Relaxed structures from a DFT study of N on O's site at the prismatic stacking fault on (11-20) in ZnO (P63mc)

They can include metastable forms and reference structures, such as a clean host or a free molecule. Learned potentials proposed many of the starting structures, and made any amorphous part.

A guest at one site (NO119Zn120, charge -1), relaxed in r2SCAN:
240
Lattice="10.4233 0 0 0 11.2085 0 -2.6058 0 24.4823" pbc="T T T"
Zn 0.027 0.931 0.696
O 3.248 0.94 0.734
Zn 5.22 0.943 0.663
O 8.469 0.925 0.708
O 0.634 4.675 0.711
Zn 2.614 4.665 0.702
O 5.848 4.669 0.696
Zn 7.823 4.665 0.683
Zn 0.004 6.537 0.695
O 3.241 6.534 0.712
Zn 5.217 6.536 0.682
O 8.449 6.536 0.699
O 0.65 10.269 0.702
Zn 2.636 10.283 0.663
O 5.848 10.275 0.69
Zn 7.824 10.275 0.682
O 0.629 1.87 2.332
Zn 2.609 1.872 2.316
O 5.843 1.867 2.314
Zn 7.818 1.865 2.299
Zn 0 3.733 2.31
O 3.236 3.74 2.336
Zn 5.214 3.734 2.301
O 8.444 3.736 2.317
O 0.627 7.475 2.321
Zn 2.607 7.482 2.305
O 5.838 7.475 2.313
Zn 7.816 7.475 2.302
Zn 0.004 9.345 2.303
O 3.234 9.346 2.317
Zn 5.21 9.346 2.293
O 8.448 9.341 2.316
Zn -0.008 0.933 3.93
Zn 5.205 0.935 3.916
O 8.438 0.937 3.936
O 0.619 4.673 3.939
Zn 2.598 4.679 3.931
O 5.832 4.672 3.933
Zn 7.809 4.673 3.92
Zn -0.008 6.54 3.925
O 3.225 6.547 3.938
Zn 5.203 6.54 3.918
O 8.437 6.542 3.933
O 0.621 10.275 3.937
Zn 2.601 10.281 3.918
O 5.833 10.274 3.929
Zn 7.811 10.278 3.919
O 3.229 0.938 3.951
O 5.826 1.867 5.55
Zn 7.804 1.874 5.541
Zn -0.013 3.735 5.545
Zn 5.199 3.735 5.54
Zn 2.593 7.482 5.544
O 5.826 7.471 5.549
Zn 7.804 7.479 5.54
Zn -0.012 9.339 5.543
Zn 5.198 9.34 5.537
O 8.432 9.346 5.55
O 0.614 1.868 5.558
Zn 2.593 1.877 5.55
O 3.221 3.745 5.559
O 8.431 3.743 5.551
O 0.614 7.472 5.553
O 3.22 9.349 5.552
Zn -0.018 0.925 7.16
O 3.219 0.946 7.174
Zn 5.194 0.926 7.155
O 8.429 0.945 7.166
O 0.612 4.666 7.169
Zn 2.588 4.687 7.163
O 5.823 4.665 7.166
Zn 7.799 4.684 7.156
Zn -0.018 6.53 7.158
Zn 5.194 6.53 7.155
O 8.429 6.549 7.165
O 3.218 6.551 7.169
O 0.612 10.269 7.167
Zn 2.589 10.29 7.158
O 5.823 10.268 7.164
Zn 7.799 10.288 7.155
O 0.621 1.862 8.779
Zn 2.597 1.882 8.795
O 5.832 1.861 8.777
Zn 7.808 1.881 8.789
Zn -0.009 3.729 8.791
O 3.227 3.75 8.781
Zn 5.203 3.729 8.79
O 8.437 3.749 8.776
O 0.621 7.466 8.777
Zn 2.597 7.487 8.792
O 5.832 7.466 8.777
Zn 7.808 7.485 8.788
Zn -0.009 9.334 8.79
Zn 5.203 9.334 8.788
O 3.226 9.354 8.779
O 8.438 9.353 8.775
Zn 0.008 0.968 10.377
O 3.25 0.997 10.388
Zn 5.22 0.969 10.378
O 8.461 0.996 10.382
O 0.644 4.615 10.383
Zn 2.615 4.642 10.381
O 5.855 4.614 10.384
Zn 7.826 4.641 10.376
Zn 0.009 6.577 10.378
O 3.25 6.604 10.387
Zn 5.22 6.575 10.378
O 8.461 6.603 10.383
O 0.644 10.215 10.385
Zn 2.615 10.244 10.381
O 5.855 10.216 10.384
Zn 7.826 10.243 10.377
O 0.647 0.999 12.241
O 5.857 0.997 12.245
O 3.252 4.613 12.248
O 8.463 4.613 12.243
O 0.646 6.605 12.245
O 5.857 6.603 12.246
O 3.252 10.215 12.248
O 8.464 10.215 12.244
Zn 2.617 0.968 12.262
Zn 7.828 0.967 12.254
Zn 0.011 4.643 12.255
Zn 5.222 4.642 12.258
Zn 2.617 6.574 12.261
Zn 7.828 6.573 12.257
Zn 0.012 10.247 12.259
Zn 5.222 10.245 12.259
Zn -0.003 1.883 13.841
Zn 5.208 1.88 13.847
O 8.444 1.861 13.846
Zn 2.604 3.728 13.849
Zn 7.814 3.728 13.843
O 0.627 3.751 13.847
Zn -0.002 7.488 13.845
Zn 5.209 7.485 13.848
Zn 7.815 9.333 13.845
O 3.233 1.86 13.856
O 5.838 3.748 13.852
O 3.233 7.465 13.856
O 8.444 7.465 13.851
Zn 2.603 9.334 13.852
O 0.627 9.355 13.853
O 5.839 9.352 13.853
O 0.625 0.944 15.449
Zn 2.599 0.925 15.486
O 5.834 0.943 15.462
Zn 7.81 0.923 15.471
Zn -0.008 4.688 15.471
O 3.228 4.665 15.466
Zn 5.204 4.682 15.481
O 8.438 4.665 15.459
Zn 2.597 6.53 15.484
O 5.833 6.548 15.465
Zn 7.809 6.53 15.477
O 0.622 6.553 15.461
Zn -0.005 10.29 15.484
O 3.229 10.267 15.469
Zn 5.205 10.286 15.482
O 8.441 10.267 15.461
Zn 0.004 1.874 17.083
O 3.238 1.864 17.084
Zn 5.213 1.867 17.098
O 8.448 1.867 17.065
O 0.631 3.743 17.062
Zn 2.608 3.73 17.097
O 5.839 3.738 17.08
Zn 7.818 3.73 17.088
Zn 0.002 7.484 17.094
O 3.233 7.471 17.085
Zn 5.211 7.478 17.095
O 8.445 7.471 17.077
O 0.629 9.348 17.081
Zn 2.605 9.342 17.104
O 5.843 9.343 17.081
Zn 7.823 9.341 17.094
O 0.643 0.941 18.665
Zn 2.614 0.942 18.736
O 5.864 0.926 18.69
Zn 7.844 0.929 18.703
O -1.972 4.673 18.686
Zn 0.009 4.666 18.697
O 3.243 4.667 18.702
Zn 5.218 4.665 18.714
O 0.636 6.534 18.686
Zn 2.612 6.534 18.716
O 5.844 6.537 18.698
Zn 7.822 6.535 18.703
O -1.955 10.268 18.696
Zn 0.031 10.284 18.735
O 3.243 10.273 18.708
Zn 5.219 10.276 18.715
O -1.973 1.879 20.292
O 3.311 1.869 20.313
Zn 5.272 1.859 20.335
O 0.646 3.75 20.29
Zn 2.619 3.705 20.327
O 5.867 3.745 20.32
Zn 7.848 3.736 20.321
Zn 0.016 7.449 20.328
O -1.966 7.454 20.315
O 3.248 7.467 20.323
Zn 5.224 7.472 20.327
O 0.646 9.296 20.312
Zn 2.618 9.35 20.349
O 5.868 9.33 20.309
Zn 7.849 9.331 20.321
Zn 0.045 1.83 20.376
N 0.653 0.925 21.941
Zn 2.569 0.929 21.941
O 5.921 0.929 21.94
Zn 7.921 0.93 21.94
Zn 0.034 4.627 21.94
O -1.951 4.668 21.94
O 3.249 4.661 21.94
Zn 5.225 4.662 21.94
O 0.642 6.511 21.94
Zn 2.619 6.527 21.94
O 5.855 6.534 21.94
Zn 7.836 6.529 21.94
O -1.972 10.238 21.94
Zn 0.046 10.324 21.941
O 3.313 10.261 21.94
Zn 5.273 10.281 21.94
Zn 0.045 1.83 23.505
Zn 5.272 1.859 23.545
Zn 2.617 9.35 23.531
O -1.973 1.88 23.588
O 3.311 1.87 23.567
O 0.646 3.75 23.591
Zn 2.618 3.706 23.553
O 5.867 3.745 23.56
Zn 7.848 3.737 23.559
Zn 0.016 7.448 23.553
O -1.966 7.455 23.565
O 3.248 7.468 23.557
Zn 5.223 7.472 23.553
O 0.646 9.295 23.569
O 5.868 9.33 23.571
Zn 7.849 9.332 23.559

A guest at one site (NO119Zn120, charge -1), relaxed in r2SCAN:
240
Lattice="10.4233 0 0 0 11.2085 0 -2.6058 0 24.4823" pbc="T T T"
Zn 2.652 4.632 0.641
Zn 0.033 0.926 0.695
O 3.253 0.889 0.705
Zn 5.225 0.943 0.667
O 8.475 0.923 0.707
O 0.634 4.682 0.725
O 5.918 4.672 0.704
Zn 7.879 4.661 0.681
Zn 0.032 6.539 0.695
Zn 5.226 6.508 0.689
O 8.474 6.547 0.696
O 3.253 6.552 0.727
O 0.641 10.257 0.701
Zn 2.623 10.251 0.689
O 5.855 10.27 0.694
Zn 7.831 10.274 0.689
O 0.652 1.862 2.321
Zn 2.637 1.877 2.282
O 5.85 1.867 2.309
Zn 7.826 1.868 2.301
Zn 0.028 3.732 2.314
Zn 5.221 3.745 2.281
O 8.471 3.727 2.326
O 0.635 7.476 2.33
Zn 2.615 7.467 2.32
O 5.85 7.47 2.315
Zn 7.825 7.467 2.302
Zn 0.006 9.338 2.313
O 3.243 9.336 2.331
Zn 5.218 9.337 2.301
O 8.451 9.338 2.318
O 3.25 3.742 2.353
Zn 0.006 0.937 3.922
O 3.235 0.939 3.935
Zn 5.211 0.937 3.912
O 8.449 0.934 3.935
Zn 2.61 4.674 3.934
O 5.844 4.668 3.932
Zn 7.82 4.667 3.917
Zn 0.001 6.534 3.928
Zn 5.215 6.534 3.919
O 8.446 6.538 3.935
O 0.628 10.275 3.939
Zn 2.608 10.284 3.923
O 5.84 10.275 3.932
Zn 7.817 10.277 3.921
O 0.631 4.671 3.951
O 3.238 6.543 3.955
Zn 2.602 1.876 5.537
O 5.834 1.864 5.549
Zn 7.812 1.872 5.538
Zn -0.007 3.732 5.549
Zn 5.206 3.734 5.535
Zn 7.811 7.476 5.539
Zn -0.007 9.339 5.544
Zn 5.204 9.339 5.537
O 0.622 1.865 5.556
O 3.23 3.741 5.57
O 8.439 3.74 5.555
O 0.62 7.472 5.558
Zn 2.599 7.482 5.55
O 5.833 7.471 5.552
O 3.226 9.35 5.557
O 8.438 9.345 5.552
Zn -0.013 0.925 7.157
O 3.222 0.946 7.17
Zn 5.198 0.926 7.152
O 8.434 0.944 7.168
O 0.616 4.665 7.175
Zn 2.593 4.686 7.164
O 5.828 4.664 7.167
Zn 7.803 4.683 7.155
Zn -0.014 6.529 7.159
Zn 5.198 6.529 7.154
O 8.433 6.548 7.168
O 3.223 6.551 7.177
O 0.616 10.269 7.171
Zn 2.593 10.291 7.159
O 5.828 10.268 7.167
Zn 7.803 10.287 7.154
O 0.623 1.861 8.781
Zn 2.6 1.881 8.79
O 5.834 1.86 8.778
Zn 7.81 1.88 8.787
Zn -0.008 3.728 8.792
O 3.229 3.749 8.787
Zn 5.205 3.729 8.788
O 8.439 3.748 8.78
O 0.622 7.467 8.781
Zn 2.599 7.487 8.794
O 5.834 7.466 8.779
Zn 7.81 7.485 8.788
Zn -0.007 9.334 8.791
Zn 5.205 9.334 8.788
O 3.229 9.355 8.783
O 8.439 9.353 8.779
Zn 0.009 0.97 10.378
O 3.25 0.999 10.389
Zn 5.22 0.97 10.376
O 8.461 0.998 10.386
O 0.644 4.613 10.387
Zn 2.615 4.642 10.382
O 5.855 4.613 10.387
Zn 7.825 4.641 10.376
Zn 0.008 6.574 10.377
O 3.25 6.604 10.391
Zn 5.22 6.574 10.377
O 8.461 6.602 10.385
O 0.644 10.217 10.388
Zn 2.615 10.247 10.38
O 5.855 10.217 10.387
Zn 7.826 10.246 10.376
O 0.644 0.999 12.248
O 5.855 0.999 12.248
O 8.461 4.613 12.245
O 0.644 6.604 12.246
O 5.855 6.603 12.248
O 8.461 10.218 12.247
Zn 2.615 0.971 12.26
Zn 7.826 0.97 12.256
Zn 0.008 4.642 12.256
O 3.25 4.614 12.252
Zn 5.22 4.642 12.257
Zn 2.615 6.575 12.261
Zn 7.826 6.574 12.255
Zn 0.009 10.247 12.258
O 3.25 10.218 12.25
Zn 5.22 10.247 12.257
Zn -0.006 1.883 13.847
Zn 5.205 1.881 13.846
Zn 2.6 3.73 13.85
Zn 7.81 3.729 13.842
Zn -0.007 7.489 13.842
Zn 5.205 7.486 13.846
Zn 2.6 9.336 13.849
Zn 7.81 9.335 13.844
O 3.228 1.862 13.858
O 8.44 1.862 13.853
O 0.624 3.75 13.85
O 5.834 3.749 13.855
O 3.229 7.468 13.858
O 8.44 7.468 13.852
O 0.623 9.356 13.855
O 5.834 9.355 13.855
O 0.617 0.948 15.466
Zn 2.593 0.928 15.484
O 5.828 0.946 15.467
Zn 7.805 0.927 15.477
Zn -0.013 4.687 15.472
O 3.223 4.666 15.469
Zn 5.198 4.685 15.479
O 8.434 4.667 15.459
Zn 2.593 6.531 15.482
Zn 7.804 6.531 15.475
O 0.617 6.553 15.46
O 5.828 6.55 15.466
Zn -0.013 10.293 15.478
O 3.222 10.271 15.469
Zn 5.198 10.289 15.48
O 8.434 10.27 15.464
Zn -0.003 1.878 17.098
O 3.228 1.867 17.087
Zn 5.206 1.874 17.097
O 8.44 1.867 17.079
O 0.624 3.743 17.066
Zn 2.601 3.736 17.101
O 5.833 3.742 17.08
Zn 7.811 3.735 17.086
Zn -0.007 7.484 17.086
O 3.227 7.474 17.084
Zn 5.205 7.478 17.095
O 8.437 7.474 17.076
Zn 2.599 9.341 17.099
O 5.832 9.347 17.083
Zn 7.811 9.341 17.091
O 0.621 9.352 17.079
O 0.629 0.941 18.701
Zn 2.605 0.939 18.724
O 5.843 0.936 18.7
Zn 7.823 0.939 18.713
O -1.975 4.672 18.684
Zn 0.005 4.676 18.702
O 3.239 4.67 18.704
Zn 5.214 4.669 18.718
O 0.632 6.544 18.681
Zn 2.609 6.536 18.717
O 5.84 6.54 18.699
Zn 7.818 6.536 18.707
O -1.978 10.277 18.696
Zn 0.002 10.286 18.713
O 3.234 10.277 18.704
Zn 5.211 10.279 18.714
O -1.954 1.864 20.314
O 3.244 1.869 20.327
Zn 5.22 1.87 20.334
O 0.644 3.743 20.283
O 5.865 3.728 20.308
Zn 7.846 3.733 20.321
O -1.97 7.477 20.305
Zn 0.01 7.469 20.315
O 3.244 7.472 20.321
Zn 5.219 7.468 20.333
O 0.637 9.337 20.305
Zn 2.613 9.338 20.335
O 5.845 9.339 20.317
Zn 7.823 9.34 20.322
Zn 0.032 1.878 20.354
Zn 2.615 3.746 20.355
O 0.647 0.89 21.931
O 5.869 0.924 21.928
Zn 7.85 0.926 21.94
O -1.972 4.683 21.911
O 3.313 4.673 21.932
Zn 2.62 6.509 21.946
O 5.868 6.548 21.939
Zn 7.849 6.54 21.94
O 0.648 6.553 21.909
O -1.964 10.257 21.934
Zn 0.017 10.251 21.947
O 3.249 10.271 21.942
Zn 5.225 10.275 21.946
Zn 2.619 0.944 21.968
Zn 0.046 4.633 21.995
Zn 5.273 4.662 21.954
O -1.971 1.832 23.559
Zn 0.048 1.918 23.559
O 3.314 1.855 23.559
Zn 5.275 1.875 23.559
Zn -2.501 3.733 23.559
N 0.655 3.727 23.559
Zn 2.57 3.732 23.559
O 5.923 3.732 23.559
Zn 0.036 7.429 23.559
O -1.95 7.47 23.559
O 3.25 7.463 23.559
Zn 5.226 7.465 23.559
O 0.644 9.313 23.559
Zn 2.62 9.329 23.559
O 5.857 9.336 23.559
Zn 7.837 9.331 23.559
